Relaxed structures from a DFT study of SiCl3N(C(CH3)(NCH3))(CH3) adsorbed on Si-terminated IrSi(011) (axes b < a < c)

They can include metastable forms and reference structures, such as a clean host or a free molecule. Learned potentials proposed many of the starting structures, and made any amorphous part.

A slab (C4Cl3H9Ir48N2Si49), relaxed in rev-vdW-DF2 with the first 48 atoms held:
115
Lattice="13.176 0 0 -5.5698 11.9409 0 0 0 27.5" pbc="T T F"
Si 6.923 2.416 6
Si -0.296 2.818 6
Si 2.237 5.401 6
Si 8.194 5.803 6
Si -2.449 8.386 6
Si 3.507 8.788 6
Si 6.04 11.371 6
Si -1.179 11.774 6
Ir 0.398 0.6 6.788
Ir 4.62 2.107 6.788
Ir 8.888 3.585 6.788
Ir -0.066 5.092 6.788
Ir 4.201 6.571 6.788
Ir 8.423 8.078 6.788
Ir -0.485 9.556 6.788
Ir 3.737 11.063 6.788
Ir 6.696 0.194 7.05
Ir 10.963 1.672 7.05
Ir 2.009 3.179 7.05
Ir 6.277 4.657 7.05
Ir -2.677 6.164 7.05
Ir 1.59 7.643 7.05
Ir 5.812 9.15 7.05
Ir -3.096 10.628 7.05
Si 2.703 0.961 7.837
Si 8.66 1.364 7.837
Si 11.193 3.947 7.837
Si 3.973 4.349 7.837
Si 6.506 6.932 7.837
Si -0.713 7.334 7.837
Si 1.82 9.917 7.837
Si 7.777 10.319 7.837
Si 12.434 0.724 8.916
Si 5.215 1.126 8.916
Si 7.747 3.709 8.916
Si 0.528 4.111 8.916
Si 3.061 6.694 8.916
Si 9.018 7.096 8.916
Si -1.625 9.68 8.916
Si 4.331 10.082 8.916
Ir 10.131 0.415 9.704
Ir 1.222 1.894 9.704
Ir 5.444 3.401 9.704
Ir 9.712 4.879 9.704
Ir 0.758 6.386 9.704
Ir 5.025 7.864 9.704
Ir -3.929 9.371 9.704
Ir 0.339 10.849 9.704
Ir 7.525 1.507 9.914
Ir -1.374 2.979 9.914
Ir 2.835 4.489 9.912
Ir 7.117 5.965 9.897
Ir -1.849 7.476 9.914
Ir 2.429 8.948 9.91
Ir 6.643 10.46 9.913
Ir -2.26 11.932 9.913
Si 3.513 2.275 10.742
Si 9.509 2.652 10.736
Si -1.179 5.26 10.743
Si 4.825 5.633 10.72
Si 7.316 8.243 10.746
Si 0.132 8.624 10.739
Si 2.631 11.229 10.741
Si -4.553 11.608 10.749
Si 0.113 2.144 11.887
Si 6.108 2.507 11.905
Si 8.601 5.133 11.875
Si 1.445 5.473 11.875
Si 3.917 8.116 11.885
Si -3.233 8.475 11.885
Si -0.775 11.101 11.881
Si 5.261 11.454 11.883
Ir 6.293 4.837 12.536
Ir 6.847 0.287 12.586
Ir 10.979 1.853 12.589
Ir 2.168 3.263 12.585
Ir -2.53 6.259 12.602
Ir 1.612 7.815 12.576
Ir 5.966 9.24 12.597
Ir -3.078 10.811 12.599
Ir 4.198 1.352 12.791
Ir 8.366 2.883 12.791
Ir -0.493 4.332 12.806
Ir 3.678 5.841 12.77
Ir 8.005 7.319 12.811
Ir -0.994 8.856 12.805
Ir 3.317 10.303 12.805
Ir 7.492 11.844 12.809
Si 9.101 0.648 13.407
Si 1.867 1.063 13.429
Si 10.343 4.042 13.415
Si -0.278 6.619 13.397
Si 5.664 7.003 13.382
Si 8.217 9.602 13.415
Si 0.985 10.013 13.409
Si 4.394 3.643 13.579
H 5.918 1.867 15.072
H 1.81 4.763 15.073
H 6.982 3.241 15.443
N 4.866 3.639 15.437
C 6.024 2.76 15.704
H 2.521 3.404 15.975
C 2.24 4.462 16.038
C 4.68 4.665 16.261
N 3.452 5.249 16.382
H 6.674 5.407 16.409
Cl 4.462 8.242 16.431
Cl 1.267 7.412 16.671
H 6.028 2.45 16.759
H 1.491 4.596 16.831
C 5.829 5.169 17.077
Si 3.162 6.833 17.107
H 5.587 6.047 17.681
H 6.169 4.381 17.767
Cl 3.313 6.67 19.148

A slab (C4Cl3H9Ir48N2Si49), relaxed in rev-vdW-DF2 with the first 48 atoms held:
115
Lattice="13.176 0 0 -5.5698 11.9409 0 0 0 27.5" pbc="T T F"
Si 6.923 2.416 6
Si -0.296 2.818 6
Si 2.237 5.401 6
Si 8.194 5.803 6
Si -2.449 8.386 6
Si 3.507 8.788 6
Si 6.04 11.371 6
Si -1.179 11.774 6
Ir 0.398 0.6 6.788
Ir 4.62 2.107 6.788
Ir 8.888 3.585 6.788
Ir -0.066 5.092 6.788
Ir 4.201 6.571 6.788
Ir 8.423 8.078 6.788
Ir -0.485 9.556 6.788
Ir 3.737 11.063 6.788
Ir 6.696 0.194 7.05
Ir 10.963 1.672 7.05
Ir 2.009 3.179 7.05
Ir 6.277 4.657 7.05
Ir -2.677 6.164 7.05
Ir 1.59 7.643 7.05
Ir 5.812 9.15 7.05
Ir -3.096 10.628 7.05
Si 2.703 0.961 7.837
Si 8.66 1.364 7.837
Si 11.193 3.947 7.837
Si 3.973 4.349 7.837
Si 6.506 6.932 7.837
Si -0.713 7.334 7.837
Si 1.82 9.917 7.837
Si 7.777 10.319 7.837
Si 12.434 0.724 8.916
Si 5.215 1.126 8.916
Si 7.747 3.709 8.916
Si 0.528 4.111 8.916
Si 3.061 6.694 8.916
Si 9.018 7.096 8.916
Si -1.625 9.68 8.916
Si 4.331 10.082 8.916
Ir 10.131 0.415 9.704
Ir 1.222 1.894 9.704
Ir 5.444 3.401 9.704
Ir 9.712 4.879 9.704
Ir 0.758 6.386 9.704
Ir 5.025 7.864 9.704
Ir -3.929 9.371 9.704
Ir 0.339 10.849 9.704
Ir 7.526 1.504 9.913
Ir -1.376 2.977 9.912
Ir 2.838 4.492 9.914
Ir 7.115 5.964 9.914
Ir -1.852 7.474 9.912
Ir 2.431 8.95 9.897
Ir 6.64 10.461 9.914
Ir -2.258 11.933 9.91
Si 3.515 2.273 10.741
Si 9.506 2.652 10.749
Si -1.173 5.26 10.741
Si 4.822 5.637 10.736
Si 7.31 8.246 10.742
Si 0.138 8.618 10.719
Si 2.63 11.228 10.746
Si -4.555 11.61 10.739
Si 0.108 2.144 11.881
Si 6.144 2.497 11.883
Si 8.602 5.128 11.886
Si 1.421 5.491 11.905
Si 3.914 8.117 11.874
Si -3.241 8.457 11.875
Si -0.769 11.101 11.885
Si 5.256 11.459 11.885
Ir 1.605 7.821 12.535
Ir 6.848 0.284 12.598
Ir 10.981 1.855 12.598
Ir 2.16 3.271 12.586
Ir 6.292 4.838 12.589
Ir -2.519 6.247 12.584
Ir 5.959 9.243 12.602
Ir -3.075 10.8 12.575
Ir 4.2 1.346 12.805
Ir 8.374 2.887 12.809
Ir -0.489 4.336 12.79
Ir 3.679 5.868 12.79
Ir 7.997 7.316 12.805
Ir -1.009 8.825 12.769
Ir 3.318 10.303 12.811
Ir 7.495 11.84 12.804
Si 9.1 0.645 13.414
Si 1.867 1.056 13.409
Si 4.414 3.632 13.407
Si 10.356 4.047 13.428
Si 5.656 7.026 13.415
Si 8.212 9.603 13.396
Si 0.977 9.987 13.382
Si -0.294 6.627 13.578
H 1.242 4.862 15.076
H -2.896 7.694 15.076
H 2.293 6.247 15.443
N 0.173 6.625 15.436
C 1.339 5.758 15.705
H -2.163 6.356 15.99
C -2.461 7.41 16.044
C -0.024 7.652 16.255
N -1.26 8.218 16.379
H 1.959 8.423 16.388
Cl -0.299 11.226 16.408
Cl -3.479 10.347 16.678
H 1.346 5.451 16.761
H -3.211 7.54 16.836
C 1.122 8.176 17.063
Si -1.57 9.8 17.1
H 0.871 9.053 17.664
H 1.477 7.397 17.754
Cl -1.401 9.648 19.14

A slab (C4Cl3H9Ir48N2Si49), relaxed in rev-vdW-DF2 with the first 48 atoms held:
115
Lattice="13.176 0 0 -5.5698 11.9409 0 0 0 27.5" pbc="T T F"
Si 6.923 2.416 6
Si -0.296 2.818 6
Si 2.237 5.401 6
Si 8.194 5.803 6
Si -2.449 8.386 6
Si 3.507 8.788 6
Si 6.04 11.371 6
Si -1.179 11.774 6
Ir 0.398 0.6 6.788
Ir 4.62 2.107 6.788
Ir 8.888 3.585 6.788
Ir -0.066 5.092 6.788
Ir 4.201 6.571 6.788
Ir 8.423 8.078 6.788
Ir -0.485 9.556 6.788
Ir 3.737 11.063 6.788
Ir 6.696 0.194 7.05
Ir 10.963 1.672 7.05
Ir 2.009 3.179 7.05
Ir 6.277 4.657 7.05
Ir -2.677 6.164 7.05
Ir 1.59 7.643 7.05
Ir 5.812 9.15 7.05
Ir -3.096 10.628 7.05
Si 2.703 0.961 7.837
Si 8.66 1.364 7.837
Si 11.193 3.947 7.837
Si 3.973 4.349 7.837
Si 6.506 6.932 7.837
Si -0.713 7.334 7.837
Si 1.82 9.917 7.837
Si 7.777 10.319 7.837
Si 12.434 0.724 8.916
Si 5.215 1.126 8.916
Si 7.747 3.709 8.916
Si 0.528 4.111 8.916
Si 3.061 6.694 8.916
Si 9.018 7.096 8.916
Si -1.625 9.68 8.916
Si 4.331 10.082 8.916
Ir 10.131 0.415 9.704
Ir 1.222 1.894 9.704
Ir 5.444 3.401 9.704
Ir 9.712 4.879 9.704
Ir 0.758 6.386 9.704
Ir 5.025 7.864 9.704
Ir -3.929 9.371 9.704
Ir 0.339 10.849 9.704
Ir 7.524 1.505 9.914
Ir -1.374 2.978 9.901
Ir 2.838 4.49 9.914
Ir 7.115 5.963 9.913
Ir -1.849 7.473 9.914
Ir 2.427 8.947 9.911
Ir 6.64 10.462 9.915
Ir -2.257 11.934 9.912
Si 3.51 2.274 10.745
Si 9.512 2.648 10.732
Si -1.176 5.258 10.748
Si 4.82 5.638 10.742
Si 7.315 8.245 10.745
Si 0.134 8.621 10.745
Si 2.63 11.233 10.741
Si -4.549 11.608 10.729
Si 0.105 2.151 11.874
Si 6.138 2.495 11.875
Si 8.608 5.133 11.886
Si 1.454 5.489 11.884
Si 3.917 8.116 11.88
Si -3.227 8.468 11.882
Si -0.767 11.107 11.885
Si 5.226 11.471 11.903
Ir 6.864 0.285 12.595
Ir 10.974 1.861 12.564
Ir 2.161 3.275 12.6
Ir 6.299 4.835 12.588
Ir -2.524 6.258 12.607
Ir 1.611 7.826 12.599
Ir 5.965 9.249 12.6
Ir -3.076 10.812 12.582
Ir 4.201 1.353 12.809
Ir 8.369 2.869 12.78
Ir -0.485 4.337 12.808
Ir 3.693 5.875 12.804
Ir 8.006 7.322 12.805
Ir -0.995 8.863 12.804
Ir 3.322 10.302 12.782
Ir 7.486 11.838 12.778
Si 1.851 1.059 13.398
Si 4.412 3.642 13.407
Si 10.35 4.03 13.417
Si -0.269 6.619 13.414
Si 5.672 7.032 13.412
Si 8.223 9.606 13.407
Si 0.991 10.022 13.407
Si 9.084 0.661 13.58
H 11.437 0.493 15.007
H 6.579 2.021 14.991
N 9.399 0.333 15.456
H 5.389 10.8 15.521
C 5.229 11.874 15.706
H 8.115 2.418 15.815
C 7.119 1.977 15.946
N 7.275 0.578 16.42
Cl 4.209 0.786 16.384
C 2.928 11.913 16.356
H 11.095 0.193 16.733
H 6.568 2.55 16.708
Cl 0.147 9.803 16.783
H 3.563 9.923 16.842
Si 0.273 11.803 17.148
C 3.265 10.849 17.358
H 2.446 10.634 18.049
H 4.123 11.176 17.964
Cl 5.882 0.18 19.174

A slab (C4Cl3H9Ir48N2Si49), relaxed in rev-vdW-DF2 with the first 48 atoms held:
115
Lattice="13.176 0 0 -5.5698 11.9409 0 0 0 27.5" pbc="T T F"
Si 6.923 2.416 6
Si -0.296 2.818 6
Si 2.237 5.401 6
Si 8.194 5.803 6
Si -2.449 8.386 6
Si 3.507 8.788 6
Si 6.04 11.371 6
Si -1.179 11.774 6
Ir 0.398 0.6 6.788
Ir 4.62 2.107 6.788
Ir 8.888 3.585 6.788
Ir -0.066 5.092 6.788
Ir 4.201 6.571 6.788
Ir 8.423 8.078 6.788
Ir -0.485 9.556 6.788
Ir 3.737 11.063 6.788
Ir 6.696 0.194 7.05
Ir 10.963 1.672 7.05
Ir 2.009 3.179 7.05
Ir 6.277 4.657 7.05
Ir -2.677 6.164 7.05
Ir 1.59 7.643 7.05
Ir 5.812 9.15 7.05
Ir -3.096 10.628 7.05
Si 2.703 0.961 7.837
Si 8.66 1.364 7.837
Si 11.193 3.947 7.837
Si 3.973 4.349 7.837
Si 6.506 6.932 7.837
Si -0.713 7.334 7.837
Si 1.82 9.917 7.837
Si 7.777 10.319 7.837
Si 12.434 0.724 8.916
Si 5.215 1.126 8.916
Si 7.747 3.709 8.916
Si 0.528 4.111 8.916
Si 3.061 6.694 8.916
Si 9.018 7.096 8.916
Si -1.625 9.68 8.916
Si 4.331 10.082 8.916
Ir 10.131 0.415 9.704
Ir 1.222 1.894 9.704
Ir 5.444 3.401 9.704
Ir 9.712 4.879 9.704
Ir 0.758 6.386 9.704
Ir 5.025 7.864 9.704
Ir -3.929 9.371 9.704
Ir 0.339 10.849 9.704
Ir 7.524 1.505 9.914
Ir -1.374 2.979 9.901
Ir 2.838 4.49 9.914
Ir 7.115 5.963 9.913
Ir -1.849 7.473 9.914
Ir 2.427 8.948 9.911
Ir 6.64 10.462 9.916
Ir -2.257 11.934 9.912
Si 3.51 2.275 10.745
Si 9.512 2.648 10.732
Si -1.176 5.258 10.748
Si 4.82 5.638 10.742
Si 7.315 8.245 10.745
Si 0.134 8.622 10.745
Si 2.63 11.233 10.741
Si -4.549 11.608 10.729
Si 0.105 2.152 11.874
Si 6.138 2.495 11.875
Si 8.608 5.133 11.886
Si 1.454 5.49 11.884
Si 3.917 8.117 11.88
Si -3.227 8.469 11.882
Si -0.766 11.108 11.885
Si 5.226 11.472 11.904
Ir 6.865 0.286 12.595
Ir 10.974 1.862 12.564
Ir 2.161 3.275 12.601
Ir 6.3 4.836 12.588
Ir -2.524 6.258 12.607
Ir 1.611 7.827 12.599
Ir 5.965 9.249 12.6
Ir -3.076 10.812 12.582
Ir 4.201 1.353 12.809
Ir 8.369 2.869 12.781
Ir -0.484 4.337 12.808
Ir 3.693 5.876 12.804
Ir 8.007 7.322 12.805
Ir -0.994 8.864 12.804
Ir 3.323 10.303 12.783
Ir 7.486 11.838 12.778
Si 1.851 1.06 13.399
Si 4.412 3.642 13.407
Si 10.35 4.03 13.417
Si -0.268 6.62 13.414
Si 5.673 7.033 13.413
Si 8.223 9.607 13.407
Si 0.991 10.023 13.407
Si 9.084 0.662 13.581
H 11.438 0.506 15.01
H 6.579 2.017 14.991
N 9.4 0.337 15.457
H 5.396 10.81 15.518
C 5.232 11.883 15.707
H 8.112 2.419 15.818
C 7.117 1.975 15.948
N 7.276 0.577 16.422
Cl 4.209 0.779 16.39
C 2.931 11.914 16.358
H 11.096 0.2 16.735
H 6.564 2.547 16.708
Cl 0.153 9.799 16.784
H 3.576 9.927 16.845
Si 0.276 11.799 17.151
C 3.271 10.852 17.359
H 2.452 10.632 18.048
H 4.126 11.184 17.969
Cl 5.888 0.171 19.179
